Relaxed surfaces of Nb5Sb2Si (Pnma)

Miller indices refer to the conventional cell with roughly a = 10.2 Å, b = 8.1 Å, c = 7.2 Å. A slab's termination, or an adsorbate's site, needn't be the most stable one. Unless it was free, the lattice is the bulk crystal's, which may come from another functional.

A (010) slab (40 Nb, 16 Sb and 8 Si atoms), relaxed in r2SCAN+rVV10:
64
Lattice="7.0584 0 0 0 10.019 0 0 0 31.2021" pbc="T T F"
Sb 6.396 3.232 7.321
Sb 4.192 8.241 7.321
Nb 5.788 0.592 8.13
Nb 4.799 5.602 8.13
Nb 3.37 0.091 9.248
Si 2.685 4.606 9.206
Nb 0.159 5.1 9.248
Si 0.845 9.616 9.206
Nb 1.165 2.245 9.51
Nb 4.549 2.867 9.513
Nb 2.364 7.254 9.51
Nb 6.039 7.877 9.513
Nb 5.943 0.667 10.912
Nb 4.644 5.676 10.912
Sb 6.57 3.442 11.375
Sb 4.017 8.451 11.375
Sb 3.058 1.641 11.567
Sb 0.471 6.651 11.567
Nb 2.289 4.372 11.87
Nb 1.24 9.382 11.87
Nb 1 2.112 13.391
Nb 2.529 7.122 13.391
Si 6.364 0.246 13.48
Nb 4.858 2.663 13.456
Si 4.224 5.255 13.48
Nb 5.73 7.673 13.456
Nb 6.822 4.981 13.752
Nb 3.766 9.99 13.752
Nb 2.244 4.62 15.145
Nb 1.285 9.629 15.145
Sb 2.987 1.963 15.472
Sb 0.542 6.972 15.472
Sb 6.516 3.046 15.73
Sb 4.072 8.056 15.73
Nb 5.774 0.39 16.057
Nb 4.814 5.399 16.057
Nb 3.293 0.029 17.45
Nb 0.237 5.038 17.45
Nb 1.329 2.346 17.747
Si 2.834 4.764 17.722
Nb 2.201 7.356 17.747
Si 0.695 9.773 17.722
Nb 4.529 2.897 17.811
Nb 6.058 7.907 17.811
Nb 5.818 0.637 19.332
Nb 4.769 5.647 19.332
Sb 6.587 3.368 19.635
Sb 4 8.378 19.635
Sb 3.041 1.568 19.827
Sb 0.488 6.577 19.827
Nb 2.414 4.343 20.291
Nb 1.115 9.352 20.291
Nb 1.02 2.142 21.689
Nb 4.695 2.765 21.692
Nb 2.51 7.152 21.689
Nb 5.893 7.774 21.692
Si 6.214 0.403 21.996
Nb 6.899 4.919 21.954
Si 4.374 5.413 21.996
Nb 3.688 9.928 21.954
Nb 2.259 4.417 23.072
Nb 1.27 9.427 23.072
Sb 2.867 1.778 23.881
Sb 0.663 6.787 23.881

A (111) slab (60 Nb, 24 Sb and 12 Si atoms), relaxed in r2SCAN+rVV10:
96
Lattice="10.9584 0 0 4.5464 11.3812 0 0 0 28.1837" pbc="T T F"
Sb 4.713 8.565 7.228
Sb 1.903 2.54 7.644
Si 12.271 6.7 7.822
Sb 10.214 9.859 7.789
Sb 7.475 3.849 8.148
Nb 9.901 5.73 8.092
Nb 13.035 9.276 8.142
Nb 6.101 6.313 8.201
Nb 7.337 9.364 8.152
Nb 5.228 11.296 8.208
Nb 6.686 1.143 8.281
Nb 3.71 0.526 8.441
Si 9.071 0.422 8.63
Nb 10.204 2.723 8.77
Nb 4.597 3.416 9.04
Nb 3.544 6.558 9.163
Nb 12.082 4.658 9.504
Sb 8.109 7.248 9.824
Nb 10.916 7.769 9.804
Nb 5.466 8.665 10.117
Nb 11.725 10.664 10.26
Si 6.735 10.895 10.263
Nb 2.315 2.142 10.543
Nb 9.155 4.799 10.537
Nb 7.793 2.114 10.628
Sb 5.118 1.175 10.742
Nb 6.005 5.283 10.703
Nb 8.996 9.678 10.742
Nb 15.074 11.241 10.719
Sb 13.643 8.64 10.765
Si 3.393 4.632 10.898
Sb 10.659 2.613 11.494
Sb 11.224 6.086 12.05
Si 7.6 4.078 12.503
Nb 4.996 3.365 12.605
Sb 8.39 0.102 12.722
Nb 3.003 6.627 12.712
Nb 8.555 6.78 12.668
Sb 5.747 7.406 12.656
Nb 6.524 10.246 12.74
Nb 11.461 8.866 12.781
Nb 1.824 3.903 12.882
Nb 3.831 9.367 13.227
Nb 5.608 0.135 13.327
Sb 2.86 1.396 13.327
Si 8.893 9.316 13.344
Nb 10.988 1.016 13.796
Nb 9.89 4.077 13.861
Nb 7.48 2.182 14.322
Nb 6.382 5.242 14.388
Si 13.024 8.324 14.84
Sb 3.552 4.862 14.857
Nb 11.762 6.124 14.857
Nb 7.127 8.273 14.956
Nb 4.588 2.355 15.302
Nb 4.434 7.394 15.443
Nb 10.456 8.773 15.403
Sb 8.98 6.156 15.462
Sb 5.211 10.234 15.527
Nb 13.362 10.859 15.516
Nb 7.956 11.012 15.471
Nb 1.415 2.894 15.579
Si 9.77 2.181 15.68
Sb 6.147 0.173 16.133
Sb 6.711 3.646 16.689
Si 3.019 1.626 17.286
Sb 12.253 5.084 17.441
Nb 12.921 7.962 17.441
Sb 8.274 8.999 17.419
Nb 0.407 0.975 17.48
Nb 6.842 6.398 17.465
Nb 8.216 1.459 17.647
Nb 4.097 4.117 17.641
Nb 9.577 4.145 17.555
Si 4.224 6.744 17.921
Nb 10.192 6.975 17.923
Nb 5.492 8.974 18.067
Nb 11.001 9.871 18.379
Sb 13.808 10.392 18.359
Nb 5.288 1.6 18.68
Nb 7.414 11.082 19.021
Nb 1.815 2.842 19.144
Nb 7.166 3.536 19.414
Si 8.299 5.837 19.554
Nb 2.702 5.732 19.742
Nb 10.684 5.116 19.902
Sb 9.895 2.41 20.035
Nb 5.731 6.343 19.976
Nb 3.621 8.276 20.032
Nb 8.882 8.364 20.042
Nb 4.858 11.327 19.983
Nb 7.469 0.529 20.092
Sb 11.703 7.781 20.395
Si 9.645 10.939 20.361
Sb 4.509 3.718 20.54
Sb 6.245 9.075 20.956
